Relaxed structures: Nb2Co

In Nb2Co, every Co atom was replaced by Ni, Cu or Pt. Each began in the structure of Nb2Co, and the atoms and the lattice relaxed within its symmetry.

Nb2Co (I4/mcm), relaxed in AM05 (VASP):
{"group": "I4/mcm", "cell": {"a": 6.065, "c": 4.94}, "sites": [["Co", "4a", 0, 0, 0.25], ["Nb", "8h", 0.16, 0.34, 0.5]]}

Nb2Co (I4/mcm), relaxed in TM (VASP):
{"group": "I4/mcm", "cell": {"a": 6.072, "c": 4.969}, "sites": [["Co", "4a", 0, 0, 0.25], ["Nb", "8h", 0.1601, 0.3399, 0]]}

Nb2Co (I4/mcm), relaxed in HSE06 (our DFT code):
{"group": "I4/mcm", "cell": {"a": 6.014, "c": 5.034}, "sites": [["Co", "4a", 0, 0, 0.25], ["Nb", "8h", 0.1604, 0.3396, 0]]}

Nb2Co (I4/mcm), relaxed in HSE12 (our DFT code):
{"group": "I4/mcm", "cell": {"a": 5.995, "c": 5.055}, "sites": [["Co", "4a", 0, 0, 0.25], ["Nb", "8h", 0.1605, 0.3395, 0]]}

Nb2Co (I4/mcm), relaxed in optB88-vdW (SIESTA):
{"group": "I4/mcm", "cell": {"a": 6.116, "c": 4.997}, "sites": [["Co", "4a", 0, 0, 0.25], ["Nb", "8h", 0.1595, 0.3405, 0]]}

Nb2Ni (I4/mcm), relaxed in AM05 (VASP):
{"group": "I4/mcm", "cell": {"a": 6.176, "c": 4.821}, "sites": [["Nb", "8h", 0.1581, 0.3419, 0.5], ["Ni", "4a", 0, 0, 0.25]]}

Nb2Ni (I4/mcm), relaxed in TM (VASP):
{"group": "I4/mcm", "cell": {"a": 6.187, "c": 4.838}, "sites": [["Nb", "8h", 0.1582, 0.3418, 0.5], ["Ni", "4a", 0, 0, 0.25]]}

Nb2Ni (I4/mcm), relaxed in HSE12 (our DFT code):
{"group": "I4/mcm", "cell": {"a": 6.167, "c": 4.852}, "sites": [["Nb", "8h", 0.1581, 0.3419, 0.5], ["Ni", "4a", 0, 0, 0.25]]}

Nb2Ni (I4/mcm), relaxed in optB88-vdW (SIESTA):
{"group": "I4/mcm", "cell": {"a": 6.219, "c": 4.877}, "sites": [["Nb", "8h", 0.1575, 0.3425, 0.5], ["Ni", "4a", 0, 0, 0.25]]}

Nb2Cu (I4/mcm), relaxed in AM05 (VASP):
{"group": "I4/mcm", "cell": {"a": 6.274, "c": 4.802}, "sites": [["Cu", "4a", 0, 0, 0.25], ["Nb", "8h", 0.1554, 0.3446, 0.5]]}

Nb2Cu (I4/mcm), relaxed in TM (VASP):
{"group": "I4/mcm", "cell": {"a": 6.281, "c": 4.825}, "sites": [["Cu", "4a", 0, 0, 0.25], ["Nb", "8h", 0.1553, 0.3447, 0.5]]}

Nb2Cu (I4/mcm), relaxed in r2SCAN+rVV10 (our DFT code):
{"group": "I4/mcm", "cell": {"a": 6.286, "c": 4.823}, "sites": [["Cu", "4a", 0, 0, 0.25], ["Nb", "8h", 0.1551, 0.3449, 0.5]]}

Nb2Cu (I4/mcm), relaxed in HSE06 (our DFT code):
{"group": "I4/mcm", "cell": {"a": 6.313, "c": 4.804}, "sites": [["Cu", "4a", 0, 0, 0.25], ["Nb", "8h", 0.154, 0.346, 0.5]]}

Nb2Cu (I4/mcm), relaxed in HSE12 (our DFT code):
{"group": "I4/mcm", "cell": {"a": 6.318, "c": 4.79}, "sites": [["Cu", "4a", 0, 0, 0.25], ["Nb", "8h", 0.154, 0.346, 0.5]]}

Nb2Cu (I4/mcm), relaxed in optB88-vdW (SIESTA):
{"group": "I4/mcm", "cell": {"a": 6.31, "c": 4.876}, "sites": [["Cu", "4a", 0, 0, 0.25], ["Nb", "8h", 0.1543, 0.3457, 0.5]]}

Nb2Pt (I4/mcm), relaxed in AM05 (VASP):
{"group": "I4/mcm", "cell": {"a": 6.362, "c": 5.151}, "sites": [["Nb", "8h", 0.1531, 0.3469, 0.5], ["Pt", "4a", 0, 0, 0.25]]}

Nb2Pt (I4/mcm), relaxed in TM (VASP):
{"group": "I4/mcm", "cell": {"a": 6.374, "c": 5.167}, "sites": [["Nb", "8h", 0.1534, 0.3466, 0.5], ["Pt", "4a", 0, 0, 0.25]]}

Nb2Pt (I4/mcm), relaxed in r2SCAN+rVV10 (our DFT code):
{"group": "I4/mcm", "cell": {"a": 6.374, "c": 5.19}, "sites": [["Nb", "8h", 0.1528, 0.3472, 0.5], ["Pt", "4a", 0, 0, 0.25]]}

Nb2Pt (I4/mcm), relaxed in HSE06 (our DFT code):
{"group": "I4/mcm", "cell": {"a": 6.366, "c": 5.183}, "sites": [["Nb", "8h", 0.1535, 0.3465, 0.5], ["Pt", "4a", 0, 0, 0.25]]}

Nb2Pt (I4/mcm), relaxed in HSE12 (our DFT code):
{"group": "I4/mcm", "cell": {"a": 6.361, "c": 5.179}, "sites": [["Nb", "8h", 0.1539, 0.3461, 0.5], ["Pt", "4a", 0, 0, 0.25]]}

Nb2Pt (I4/mcm), relaxed in optB88-vdW (SIESTA):
{"group": "I4/mcm", "cell": {"a": 6.403, "c": 5.241}, "sites": [["Nb", "8h", 0.1503, 0.3497, 0], ["Pt", "4a", 0, 0, 0.25]]}

Nb2Pt (I4/mcm), held on the lattice of Nb2Co, relaxed in r2SCAN (our DFT code):
{"group": "I4/mcm", "cell": {"a": 6.079, "c": 4.999}, "sites": [["Nb", "8h", 0.1496, 0.3504, 0], ["Pt", "4a", 0, 0, 0.25]]}

Nb2Pt (I4/mcm), held on the lattice of Nb2Co, relaxed in PBEsol (our DFT code):
{"group": "I4/mcm", "cell": {"a": 6.049, "c": 4.942}, "sites": [["Nb", "8h", 0.1493, 0.3507, 0], ["Pt", "4a", 0, 0, 0.25]]}

Nb2Pt (I4/mcm), held on the lattice of Nb2Co, relaxed in AM05 (VASP):
{"group": "I4/mcm", "cell": {"a": 6.065, "c": 4.94}, "sites": [["Nb", "8h", 0.1504, 0.3496, 0.5], ["Pt", "4a", 0, 0, 0.25]]}

Nb2Pt (I4/mcm), held on the lattice of Nb2Co, relaxed in TM (VASP):
{"group": "I4/mcm", "cell": {"a": 6.071, "c": 4.969}, "sites": [["Nb", "8h", 0.1503, 0.3497, 0], ["Pt", "4a", 0, 0, 0.25]]}

Nb2Pt (I4/mcm), held on the lattice of Nb2Co, relaxed in r2SCAN+rVV10 (our DFT code):
{"group": "I4/mcm", "cell": {"a": 6.063, "c": 4.985}, "sites": [["Nb", "8h", 0.1496, 0.3504, 0], ["Pt", "4a", 0, 0, 0.25]]}

Nb2Pt (I4/mcm), held on the lattice of Nb2Co, relaxed in HSE06 (our DFT code):
{"group": "I4/mcm", "cell": {"a": 6.014, "c": 5.034}, "sites": [["Nb", "8h", 0.1502, 0.3498, 0], ["Pt", "4a", 0, 0, 0.25]]}

Nb2Pt (I4/mcm), held on the lattice of Nb2Co, relaxed in HSE12 (our DFT code):
{"group": "I4/mcm", "cell": {"a": 5.995, "c": 5.054}, "sites": [["Nb", "8h", 0.1505, 0.3495, 0], ["Pt", "4a", 0, 0, 0.25]]}

Nb2Pt (I4/mcm), held on the lattice of Nb2Co, relaxed in optB88-vdW (SIESTA):
{"group": "I4/mcm", "cell": {"a": 6.116, "c": 4.997}, "sites": [["Nb", "8h", 0.1481, 0.3519, 0], ["Pt", "4a", 0, 0, 0.25]]}
